Relaxed crystal structures

K2PtH6 (Fm-3m), relaxed in PBE:
{"group": "Fm-3m", "cell": {"a": 8.223}, "sites": [["K", "8c", 0.25, 0.25, 0.25], ["Pt", "4a", 0, 0, 0], ["H", "24e", 0.2009, 0, 0]]}

KFeAlH6 (F-43m), relaxed in PBE:
{"group": "F-43m", "cell": {"a": 7.304}, "sites": [["K", "4c", 0.25, 0.25, 0.25], ["Fe", "4a", 0, 0, 0], ["Al", "4b", 0.5, 0.5, 0.5], ["H", "24f", 0.2507, 0, 0]]}

KFeAlH6 (F-43m), no spin, relaxed in PBE:
{"group": "F-43m", "cell": {"a": 7.049}, "sites": [["K", "4c", 0.25, 0.25, 0.25], ["Fe", "4a", 0, 0, 0], ["Al", "4b", 0.5, 0.5, 0.5], ["H", "24f", 0.2425, 0, 0]]}

KMgFeH7 (R3), relaxed in PBE:
{"group": "R3", "cell": {"a": 5.33, "c": 11.981}, "sites": [["K", "3a", 0, 0, 0.49], ["Mg", "3a", 0, 0, 0.7706], ["Fe", "3a", 0, 0, -0.013], ["H", "3a", 0, 0, 0.1125], ["H", "9b", 0.3115, 0.2465, 0.0221], ["H", "9b", 0.0844, 0.2618, 0.9084]]}

KMgFeH7 (Cmme), relaxed in PBE:
{"group": "Cmme", "cell": {"a": 6.911, "b": 6.766, "c": 8.487}, "sites": [["Mg", "4a", 0.25, 0, 0], ["Fe", "4g", 0, 0.25, 0.1761], ["K", "4g", 0, 0.25, 0.6396], ["H", "4g", 0, 0.25, -0.0052], ["H", "8n", 0.2264, 0.25, 0.1726], ["H", "8m", 0, 0.0273, 0.1448], ["H", "8m", 0, 0.1351, 0.3297]]}

KMnAlH7 (Cmme), relaxed in PBE:
{"group": "Cmme", "cell": {"a": 6.622, "b": 6.496, "c": 8.499}, "sites": [["Al", "4a", 0.25, 0, 0], ["Mn", "4g", 0, 0.25, 0.1606], ["K", "4g", 0, 0.25, 0.627], ["H", "4g", 0, 0.25, -0.0224], ["H", "8n", 0.2375, 0.25, 0.1779], ["H", "8m", 0, 0.0122, 0.1313], ["H", "8m", 0, 0.1259, 0.3183]]}

KTiCrH7 (Cmme), relaxed in PBE:
{"group": "Cmme", "cell": {"a": 6.635, "b": 6.467, "c": 8.725}, "sites": [["Ti", "4a", 0.25, 0, 0], ["Cr", "4g", 0, 0.25, 0.1632], ["K", "4g", 0, 0.25, 0.6255], ["H", "4g", 0, 0.25, -0.0254], ["H", "8n", 0.2543, 0.25, 0.154], ["H", "8m", 0, -0.0002, 0.1315], ["H", "8m", 0, 0.1229, 0.3244]]}

KTiMnH7 (C2/m), relaxed in PBE:
{"group": "C2/m", "cell": {"a": 6.563, "b": 6.459, "c": 8.613, "beta": 88.08}, "sites": [["K", "4i", 0.2463, 0, 0.3748], ["Ti", "4g", 0, 0.2483, 0], ["Mn", "4i", 0.2117, 0, 0.8144], ["H", "4i", 0.0221, 0, 0.127], ["H", "4i", 0.4493, 0, -0.1177], ["H", "4i", 0.6319, 0, 0.329], ["H", "8j", 0.1173, 0.1406, 0.6894], ["H", "8j", 0.2549, 0.2386, 0.8698]]}

KVMnH7 (C2/m), relaxed in PBE:
{"group": "C2/m", "cell": {"a": 6.385, "b": 6.342, "c": 8.609, "beta": 88.59}, "sites": [["K", "4i", 0.2457, 0, 0.3733], ["V", "4g", 0, 0.2506, 0], ["Mn", "4i", 0.2144, 0, 0.8171], ["H", "4i", 0.026, 0, 0.1229], ["H", "4i", 0.4621, 0, 0.8829], ["H", "4i", 0.6288, 0, 0.3264], ["H", "8j", 0.1192, 0.1401, 0.69], ["H", "8j", 0.2545, 0.2452, 0.8754]]}
